Relaxed crystal structures

NaGaSn2 (C2221), relaxed in r2SCAN+rVV10:
{"group": "C222_1", "cell": {"a": 6.267, "b": 11.005, "c": 6.15}, "sites": [["Na", "4a", 0.8371, 0, 0], ["Ga", "4b", 0, 0.2387, 0.25], ["Sn", "8c", 0.3432, 0.126, 0.073]]}

NaGaPb2 (C2221), relaxed in r2SCAN+rVV10:
{"group": "C222_1", "cell": {"a": 6.473, "b": 11.397, "c": 6.35}, "sites": [["Na", "4a", 0.8291, 0, 0], ["Ga", "4b", 0, 0.2367, 0.25], ["Pb", "8c", 0.3393, 0.1288, 0.069]]}

Ru2NbGa (Fm-3m), relaxed in r2SCAN+rVV10:
{"group": "Fm-3m", "cell": {"a": 6.141}, "sites": [["Nb", "4a", 0, 0, 0], ["Ga", "4b", 0.5, 0.5, 0.5], ["Ru", "8c", 0.25, 0.25, 0.25]]}

Os2TaGa (Fm-3m), relaxed in r2SCAN+rVV10:
{"group": "Fm-3m", "cell": {"a": 6.183}, "sites": [["Ta", "4a", 0, 0, 0], ["Ga", "4b", 0.5, 0.5, 0.5], ["Os", "8c", 0.25, 0.25, 0.25]]}

Os2VGa (Fm-3m), relaxed in r2SCAN+rVV10:
{"group": "Fm-3m", "cell": {"a": 6}, "sites": [["V", "4a", 0, 0, 0], ["Ga", "4b", 0.5, 0.5, 0.5], ["Os", "8c", 0.25, 0.25, 0.25]]}

CsGaPb2 (P4/mmm), relaxed in r2SCAN+rVV10:
{"group": "P4/mmm", "cell": {"a": 7.531, "c": 6.062}, "sites": [["Cs", "2e", 0, 0.5, 0.5], ["Ga", "2g", 0, 0, 0.2947], ["Pb", "4j", 0.2125, 0.2125, 0]]}

KGaPb2 (P4/mmm), relaxed in r2SCAN+rVV10:
{"group": "P4/mmm", "cell": {"a": 6.648, "c": 5.964}, "sites": [["K", "2e", 0, 0.5, 0.5], ["Ga", "2g", 0, 0, 0.2886], ["Pb", "4j", 0.2523, 0.2523, 0]]}

TlGaAs2 (I-42d), relaxed in r2SCAN+rVV10:
{"group": "I-42d", "cell": {"a": 5.951, "c": 11.747}, "sites": [["Tl", "4a", 0, 0, 0], ["Ga", "4b", 0, 0, 0.5], ["As", "8d", 0.2838, 0.25, 0.125]]}

TlGaAs2 (Pmn21), relaxed in r2SCAN+rVV10:
{"group": "Pmn2_1", "cell": {"a": 4.172, "b": 8.401, "c": 5.941}, "sites": [["Tl", "2a", 0, 0.1389, 0], ["Ga", "2a", 0, 0.6154, -0.0025], ["As", "2a", 0, 0.8606, 0.7781], ["As", "2a", 0, 0.394, 0.7262]]}

LiGaSn2 (Imma), relaxed in r2SCAN+rVV10:
{"group": "Imma", "cell": {"a": 13.547, "b": 4.458, "c": 6.487}, "sites": [["Li", "4e", 0, 0.25, 0.6756], ["Ga", "4e", 0, 0.25, 0.0944], ["Sn", "8i", 0.3411, 0.25, 0.1435]]}

TlGaAs2 (Pmc21), relaxed in r2SCAN+rVV10:
{"group": "Pmc2_1", "cell": {"a": 4.152, "b": 7.273, "c": 6.906}, "sites": [["Tl", "2a", 0, 0.3287, 0], ["Ga", "2b", 0.5, 0.8403, -0.0053], ["As", "2a", 0, 0.3168, 0.3892], ["As", "2b", 0.5, 0.8531, 0.3509]]}
